Relaxed structures: F-43m CdSe(110) on Cmcm BaPdS2(110)

4 cells of CdSe(110) on 3 of BaPdS2(110), with [001] along [1-10]; the film is strained by +3.4% and −2.7% in the plane and −0.9% along its normal. The learned potential PET-MAD placed the film on the substrate, for up to three pairs of terminations. DFT then relaxed up to 6 Å on each side of the interface, with the rest of the substrate held and the rest of the film rigid, and the same atoms of each slab alone.

The interface (24 Ba, 44 Cd, 24 Pd, 48 S and 44 Se atoms), relaxed in r2SCAN+rVV10:
184
Lattice="0 6.3187 0 -16.8144 0 0 0 0 60.48" pbc="T T F"
S -12.611 4.353 7.822
S -7.006 4.353 7.822
S -1.401 4.353 7.822
Ba -12.608 1.13 8.032
Ba -7.003 1.13 8.032
Ba -1.399 1.13 8.032
S -15.41 6.271 8.853
S -9.805 6.271 8.853
S -4.2 6.271 8.853
Pd -16.803 4.503 9.698
Pd -14.016 4.508 9.702
Pd -11.199 4.503 9.698
Pd -8.411 4.508 9.702
Pd -5.594 4.503 9.698
Pd -2.806 4.508 9.702
S -12.608 2.796 10.57
S -7.004 2.796 10.57
S -1.399 2.796 10.57
S -15.412 4.587 11.65
S -9.807 4.587 11.65
S -4.203 4.587 11.65
Ba -15.41 1.384 11.754
Ba -9.806 1.384 11.754
Ba -4.201 1.384 11.754
S -12.611 0.945 13.548
S -7.006 0.945 13.548
S -1.401 0.945 13.548
Ba -12.611 4.122 13.458
Ba -7.006 4.122 13.458
Ba -1.401 4.122 13.458
S -15.413 2.681 14.651
S -9.808 2.681 14.651
S -4.204 2.681 14.651
Pd -14.012 0.95 15.457
Pd -11.21 0.95 15.457
Pd -8.407 0.95 15.457
Pd -5.605 0.95 15.457
Pd -2.802 0.95 15.457
Pd 0 0.95 15.457
S -12.611 5.538 16.264
S -7.006 5.538 16.264
S -1.401 5.538 16.264
S -15.413 0.955 17.367
S -9.808 0.955 17.367
S -4.204 0.955 17.367
Ba -15.413 4.097 17.457
Ba -9.808 4.097 17.457
Ba -4.204 4.097 17.457
Ba -12.611 0.487 19.178
Ba -7.006 0.487 19.178
Ba -1.401 0.487 19.178
S -12.611 3.629 19.268
S -7.006 3.629 19.268
S -1.401 3.629 19.268
S -15.413 5.365 20.371
S -9.808 5.365 20.371
S -4.204 5.365 20.371
Pd -14.012 3.634 21.178
Pd -11.21 3.634 21.178
Pd -8.407 3.634 21.178
Pd -5.605 3.634 21.178
Pd -2.802 3.634 21.178
Pd 0 3.634 21.178
S -12.611 1.904 21.984
S -7.006 1.904 21.984
S -1.401 1.904 21.984
S -15.413 3.639 23.087
S -9.808 3.639 23.087
S -4.204 3.639 23.087
Ba -15.413 0.463 23.177
Ba -9.808 0.463 23.177
Ba -4.204 0.463 23.177
Ba -12.612 3.097 24.941
Ba -6.986 3.181 24.861
Ba -1.424 3.18 24.861
S -7.004 6.303 24.865
S -1.401 6.303 24.866
S -12.609 6.229 25.396
S -4.203 1.822 26.007
S -15.377 1.773 26.093
S -9.842 1.774 26.091
Pd -8.358 0.016 26.82
Pd -0.046 0.013 26.82
Pd -5.601 0.063 26.8
Pd -2.804 0.065 26.8
Pd -14.044 0.207 27.285
Pd -11.174 0.21 27.285
S -6.934 4.647 27.654
S -1.474 4.647 27.652
S -12.607 5.168 28.59
S -4.202 0.129 28.655
Ba -4.203 3.349 28.673
Ba -15.688 3.402 28.727
Ba -9.542 3.41 28.724
S -15.784 0.203 28.84
S -9.433 0.211 28.839
Cd -12.604 0.26 30.774
Se -6.385 2.159 30.94
Se -2.007 2.161 30.937
Cd -4.195 0.673 31.258
Se -14.468 2.107 31.33
Se -10.738 2.105 31.334
Cd -16.663 0.72 31.372
Cd -8.543 0.719 31.371
Cd -6.319 3.581 33.14
Cd -2.077 3.582 33.138
Se -16.786 5.183 33.208
Se -8.425 5.182 33.207
Se -4.198 5.205 33.159
Se -12.605 5.353 33.2
Cd -14.583 3.672 33.398
Cd -10.628 3.671 33.4
Cd -8.354 0.442 35.338
Cd -4.201 0.447 35.333
Cd -0.049 0.443 35.339
Se -6.282 2.086 35.336
Se -2.12 2.087 35.334
Cd -12.609 0.513 35.371
Se -14.753 2.039 35.445
Se -10.465 2.038 35.446
Cd -14.713 3.639 37.501
Cd -10.509 3.639 37.501
Cd -6.305 3.639 37.501
Cd -2.102 3.639 37.501
Se -12.611 5.242 37.501
Se -8.407 5.242 37.501
Se -4.204 5.242 37.501
Se 0 5.242 37.501
Cd -12.611 0.48 39.643
Cd -8.407 0.48 39.643
Cd -4.204 0.48 39.643
Cd 0 0.48 39.643
Se -14.713 2.083 39.643
Se -10.509 2.083 39.643
Se -6.306 2.083 39.643
Se -2.102 2.083 39.643
Cd -14.713 3.639 41.785
Cd -10.509 3.639 41.785
Cd -6.305 3.639 41.785
Cd -2.102 3.639 41.785
Se -12.611 5.242 41.785
Se -8.407 5.242 41.785
Se -4.204 5.242 41.785
Se 0 5.242 41.785
Cd -12.611 0.48 43.927
Cd -8.407 0.48 43.927
Cd -4.204 0.48 43.927
Cd 0 0.48 43.927
Se -14.713 2.083 43.927
Se -10.509 2.083 43.927
Se -6.306 2.083 43.927
Se -2.102 2.083 43.927
Cd -14.713 3.639 46.069
Cd -10.509 3.639 46.069
Cd -6.305 3.639 46.069
Cd -2.102 3.639 46.069
Se -12.611 5.242 46.069
Se -8.407 5.242 46.069
Se -4.204 5.242 46.069
Se 0 5.242 46.069
Cd -16.81 0.527 48.147
Cd -12.607 0.527 48.147
Cd -8.403 0.527 48.147
Cd -4.199 0.527 48.147
Se -14.71 2.131 48.249
Se -10.506 2.131 48.249
Se -6.303 2.131 48.249
Se -2.099 2.131 48.249
Se -16.81 5.26 50.285
Se -12.607 5.26 50.285
Se -8.403 5.26 50.285
Se -4.199 5.26 50.285
Cd -14.707 3.658 50.473
Cd -10.504 3.658 50.473
Cd -6.3 3.658 50.473
Cd -2.096 3.658 50.473
Cd -16.809 0.956 51.902
Cd -12.605 0.956 51.902
Cd -8.402 0.956 51.902
Cd -4.198 0.956 51.902
Se -14.706 2.229 52.663
Se -10.503 2.229 52.663
Se -6.299 2.229 52.663
Se -2.095 2.229 52.663

The strained slab of F-43m CdSe(110) alone (44 Cd and 44 Se atoms), relaxed in r2SCAN+rVV10:
88
Lattice="0 6.3187 0 -16.8144 0 0 0 0 35.84" pbc="T T F"
Se -14.711 2.215 7.044
Se -10.508 2.215 7.045
Se -6.302 2.216 7.045
Se -2.1 2.217 7.043
Cd -12.61 0.94 7.805
Cd -8.406 0.942 7.806
Cd -4.202 0.941 7.805
Cd 0 0.941 7.805
Cd -14.712 3.643 9.233
Cd -10.51 3.644 9.232
Cd -6.304 3.642 9.234
Cd -2.101 3.643 9.232
Se -12.612 5.244 9.422
Se -8.409 5.241 9.422
Se -4.204 5.244 9.423
Se -0.001 5.243 9.422
Se -14.714 2.115 11.456
Se -10.51 2.115 11.455
Se -6.308 2.114 11.456
Se -2.104 2.116 11.456
Cd -12.611 0.511 11.558
Cd -8.408 0.51 11.557
Cd -4.204 0.511 11.558
Cd -0.001 0.511 11.557
Cd -14.717 3.622 13.636
Cd -10.514 3.622 13.636
Cd -6.31 3.622 13.636
Cd -2.107 3.622 13.636
Se -12.616 5.225 13.636
Se -8.412 5.225 13.636
Se -4.208 5.225 13.636
Se -0.005 5.225 13.636
Cd -12.615 0.463 15.777
Cd -8.412 0.463 15.777
Cd -4.208 0.463 15.777
Cd -0.005 0.463 15.777
Se -14.717 2.066 15.777
Se -10.514 2.066 15.777
Se -6.31 2.066 15.777
Se -2.107 2.066 15.777
Cd -14.717 3.622 17.919
Cd -10.514 3.622 17.919
Cd -6.31 3.622 17.919
Cd -2.107 3.622 17.919
Se -12.616 5.225 17.919
Se -8.412 5.225 17.919
Se -4.208 5.225 17.919
Se -0.005 5.225 17.919
Cd -12.615 0.463 20.061
Cd -8.412 0.463 20.061
Cd -4.208 0.463 20.061
Cd -0.005 0.463 20.061
Se -14.717 2.066 20.061
Se -10.514 2.066 20.061
Se -6.31 2.066 20.061
Se -2.107 2.066 20.061
Cd -14.717 3.622 22.203
Cd -10.514 3.622 22.203
Cd -6.31 3.622 22.203
Cd -2.107 3.622 22.203
Se -12.616 5.225 22.203
Se -8.412 5.225 22.203
Se -4.208 5.225 22.203
Se -0.005 5.225 22.203
Cd -12.611 0.51 24.281
Cd -8.408 0.51 24.281
Cd -4.204 0.51 24.281
Cd -0.001 0.51 24.281
Se -14.714 2.115 24.383
Se -10.511 2.115 24.383
Se -6.307 2.115 24.383
Se -2.104 2.115 24.383
Se -12.611 5.243 26.419
Se -8.408 5.243 26.419
Se -4.204 5.243 26.419
Se -0.001 5.243 26.419
Cd -14.712 3.641 26.607
Cd -10.508 3.641 26.607
Cd -6.305 3.641 26.607
Cd -2.101 3.641 26.607
Cd -12.61 0.939 28.036
Cd -8.406 0.939 28.036
Cd -4.203 0.939 28.036
Cd 0.001 0.939 28.036
Se -14.711 2.213 28.797
Se -10.507 2.213 28.797
Se -6.304 2.213 28.797
Se -2.1 2.213 28.797
